Relaxed structures: Fm-3m VN(100) on Pm-3m NbO(100)

2 cells of VN(100) on 1 of NbO(100), with [010] along [010]; the film is strained by +2.7% and +2.7% in the plane and −1.2% along its normal. The learned potential PET-MAD placed the film on the substrate, for up to three pairs of terminations. DFT then relaxed up to 6 Å on each side of the interface, with the rest of the substrate held and the rest of the film rigid, and the same atoms of each slab alone.

The interface (12 N, 9 Nb, 9 O and 12 V atoms), relaxed in r2SCAN+rVV10:
42
Lattice="4.2084 0 0 0 4.2084 0 0 0 35.84" pbc="T T F"
O 2.096 0.006 6.551
O 4.202 2.11 6.553
Nb 2.103 2.116 6.681
Nb 4.204 2.11 8.574
Nb 2.101 4.202 8.574
O 4.204 0.006 8.743
O 2.093 0.007 10.767
Nb 2.101 2.11 10.84
O 4.203 2.107 10.768
Nb 2.094 0.007 12.865
O 4.2 0 12.883
Nb 4.203 2.102 12.865
O 2.091 0.01 14.953
Nb 2.103 2.114 14.964
O 4.207 2.102 14.953
O 0.008 0.019 17.041
Nb 4.193 2.125 17.104
Nb 2.115 4.204 17.104
N 1.994 0.021 19.16
N 0.01 2.006 19.161
V 2.138 2.148 19.151
V 4.042 4.054 19.255
N 2.09 2.099 21.139
N 0.037 0.046 21.175
V 4.154 2.207 21.157
V 2.197 4.164 21.153
N 2.028 0.064 23.147
N 0.059 2.035 23.148
V 2.244 2.248 23.187
V 4.048 4.054 23.167
N 2.076 2.09 25.138
V 4.18 2.09 25.138
V 2.076 4.194 25.138
N 4.18 4.194 25.138
V 2.089 2.091 27.231
N 4.191 2.091 27.155
N 2.087 4.196 27.155
V 4.193 4.196 27.231
V 4.183 2.091 29.028
V 2.079 4.195 29.028
N 2.083 2.092 29.248
N 4.187 4.196 29.248

The strained slab of Fm-3m VN(100) alone (12 N and 12 V atoms), relaxed in r2SCAN+rVV10:
24
Lattice="4.2084 0 0 0 4.2084 0 0 0 24" pbc="T T F"
N 4.132 2.052 6.897
N 2.04 4.144 6.895
V 2.106 2.118 7.126
V 4.063 4.077 7.126
N 0.001 0.011 8.986
N 1.964 1.974 8.986
V 4.017 2.168 8.984
V 2.158 4.027 8.981
N 4.189 1.995 10.986
V 2.154 2.162 10.998
V 4.023 4.031 10.996
N 1.986 4.198 10.985
N 2.03 2.044 12.978
V 4.134 2.044 12.978
V 2.03 4.148 12.978
N 4.134 4.148 12.978
N 4.146 2.046 14.995
N 2.041 4.15 14.995
V 2.043 2.046 15.071
V 4.147 4.15 15.071
V 4.137 2.045 16.867
V 2.033 4.149 16.867
N 2.037 2.046 17.088
N 4.141 4.151 17.088
